Relaxed crystal structures

Zn2N (R-3m), relaxed in r2SCAN:
{"group": "R-3m", "cell": {"a": 3.401, "c": 34.237}, "sites": [["Zn", "6c", 0, 0, 0.0874], ["Zn", "6c", 0, 0, 0.1889], ["Zn", "6c", 0, 0, 0.3064], ["N", "3a", 0, 0, 0], ["N", "6c", 0, 0, 0.2475]]}

Zn2N (P-3m1), relaxed in r2SCAN:
{"group": "P-3m1", "cell": {"a": 3.387, "c": 8.135}, "sites": [["N", "2d", "1/3", "2/3", 0.1591], ["Zn", "2d", "1/3", "2/3", 0.8785], ["Zn", "2d", "1/3", "2/3", 0.3934]]}

Zn3N2 (P63/mmc), relaxed in r2SCAN:
{"group": "P6_3/mmc", "cell": {"a": 3.366, "c": 11.858}, "sites": [["N", "2a", 0, 0, 0], ["N", "2c", "1/3", "2/3", 0.25], ["Zn", "2b", 0, 0, 0.25], ["Zn", "4f", "1/3", "2/3", 0.079]]}

Zn2N (P-3m1), relaxed in r2SCAN:
{"group": "P-3m1", "cell": {"a": 3.397, "c": 11.46}, "sites": [["N", "1a", 0, 0, 0], ["N", "2d", "1/3", "2/3", 0.2572], ["Zn", "2c", 0, 0, 0.2585], ["Zn", "2d", "1/3", "2/3", 0.0804], ["Zn", "2d", "1/3", "2/3", 0.4328]]}

Zn2N (Ia-3), relaxed in r2SCAN:
{"group": "Ia-3", "cell": {"a": 9.671}, "sites": [["Zn", "48e", 0.3956, 0.1503, 0.3673], ["N", "24d", 0.985, 0, 0.25]]}

Zn2N (P-3m1), relaxed in r2SCAN:
{"group": "P-3m1", "cell": {"a": 3.354, "c": 89.091}, "sites": [["N", "1a", 0, 0, 0], ["N", "2c", 0, 0, 0.0667], ["N", "2c", 0, 0, 0.1335], ["N", "2c", 0, 0, 0.2002], ["N", "2c", 0, 0, 0.267], ["N", "2c", 0, 0, 0.3337], ["N", "2d", "1/3", "2/3", 0.0334], ["N", "2d", "2/3", "1/3", 0.1001], ["N", "2d", "1/3", "2/3", 0.1668], ["N", "2d", "2/3", "1/3", 0.2336], ["N", "2d", "1/3", "2/3", 0.3003], ["N", "2d", "2/3", "1/3", 0.367], ["Zn", "2c", 0, 0, 0.0333], ["Zn", "2c", 0, 0, 0.1], ["Zn", "2c", 0, 0, 0.1667], ["Zn", "2c", 0, 0, 0.2334], ["Zn", "2c", 0, 0, 0.3001], ["Zn", "2c", 0, 0, 0.3673], ["Zn", "2d", "1/3", "2/3", 0.0106], ["Zn", "2d", "1/3", "2/3", 0.0561], ["Zn", "2d", "2/3", "1/3", 0.0773], ["Zn", "2d", "2/3", "1/3", 0.1228], ["Zn", "2d", "1/3", "2/3", 0.144], ["Zn", "2d", "1/3", "2/3", 0.1896], ["Zn", "2d", "2/3", "1/3", 0.2107], ["Zn", "2d", "2/3", "1/3", 0.2563], ["Zn", "2d", "1/3", "2/3", 0.2774], ["Zn", "2d", "1/3", "2/3", 0.323], ["Zn", "2d", "2/3", "1/3", 0.3441], ["Zn", "2d", "2/3", "1/3", 0.3897], ["Zn", "2c", 0, 0, 0.4087], ["Zn", "2d", "1/3", "2/3", 0.429], ["Zn", "2d", "2/3", "1/3", 0.4494], ["Zn", "2c", 0, 0, 0.4699], ["Zn", "2d", "1/3", "2/3", 0.49]]}

Zn2N (P-3), relaxed in r2SCAN:
{"group": "P-3", "cell": {"a": 5.831, "c": 26.67}, "sites": [["N", "1a", 0, 0, 0], ["N", "2d", "1/3", "2/3", -0.0001], ["N", "6g", 0.3334, -0.0001, 0.1112], ["N", "2c", 0, 0, 0.2213], ["N", "2d", "1/3", "2/3", 0.2228], ["N", "2d", "2/3", "1/3", 0.2226], ["N", "6g", 0.3325, 0.3305, 0.3336], ["Zn", "6g", 0.3325, -0.0012, 0.0351], ["Zn", "6g", 0.3361, 0.0032, 0.1872], ["Zn", "6g", 0.3283, 0.3336, 0.2575], ["Zn", "2c", 0, 0, 0.1115], ["Zn", "2d", "1/3", "2/3", 0.1114], ["Zn", "2d", "2/3", "1/3", 0.1105], ["Zn", "2c", 0, 0, 0.3339], ["Zn", "2d", "1/3", "2/3", 0.3393], ["Zn", "2d", "2/3", "1/3", 0.3306], ["Zn", "6g", 0.3444, 0.251, 0.4119], ["Zn", "2d", "1/3", "2/3", 0.4344], ["Zn", "1b", 0, 0, 0.5], ["Zn", "3f", 0.5, 0, 0.5]]}

Zn2N (P-6m2), relaxed in r2SCAN:
{"group": "P-6m2", "cell": {"a": 3.402, "c": 22.826}, "sites": [["Zn", "1a", 0, 0, 0], ["N", "1c", "1/3", "2/3", 0], ["Zn", "2h", "1/3", "2/3", 0.0884], ["N", "2g", 0, 0, 0.1291], ["Zn", "2i", "2/3", "1/3", 0.1692], ["N", "2i", "2/3", "1/3", 0.2578], ["Zn", "2g", 0, 0, 0.2598], ["Zn", "2i", "2/3", "1/3", 0.3455], ["Zn", "2g", 0, 0, 0.4123], ["N", "1b", 0, 0, 0.5], ["Zn", "1f", "2/3", "1/3", 0.5]]}

Zn2N (R-3m), relaxed in r2SCAN:
{"group": "R-3m", "cell": {"a": 3.456, "c": 43.865}, "sites": [["N", "6c", 0, 0, 0.2996], ["N", "6c", 0, 0, 0.1041], ["Zn", "6c", 0, 0, 0.3527], ["Zn", "6c", 0, 0, 0.0599], ["Zn", "6c", 0, 0, 0.2242], ["Zn", "6c", 0, 0, 0.1507]]}

Zn3N2 (R-3m), relaxed in r2SCAN:
{"group": "R-3m", "cell": {"a": 3.403, "c": 35.528}, "sites": [["N", "6c", 0, 0, 0.2929], ["N", "6c", 0, 0, 0.1295], ["Zn", "6c", 0, 0, 0.3581], ["Zn", "6c", 0, 0, 0.0767], ["Zn", "6c", 0, 0, 0.1946]]}

Zn2N (R-3m), relaxed in r2SCAN:
{"group": "R-3m", "cell": {"a": 3.468, "c": 25.569}, "sites": [["Zn", "6c", 0, 0, 0.0454], ["N", "6c", 0, 0, 0.1176], ["Zn", "6c", 0, 0, 0.2045]]}
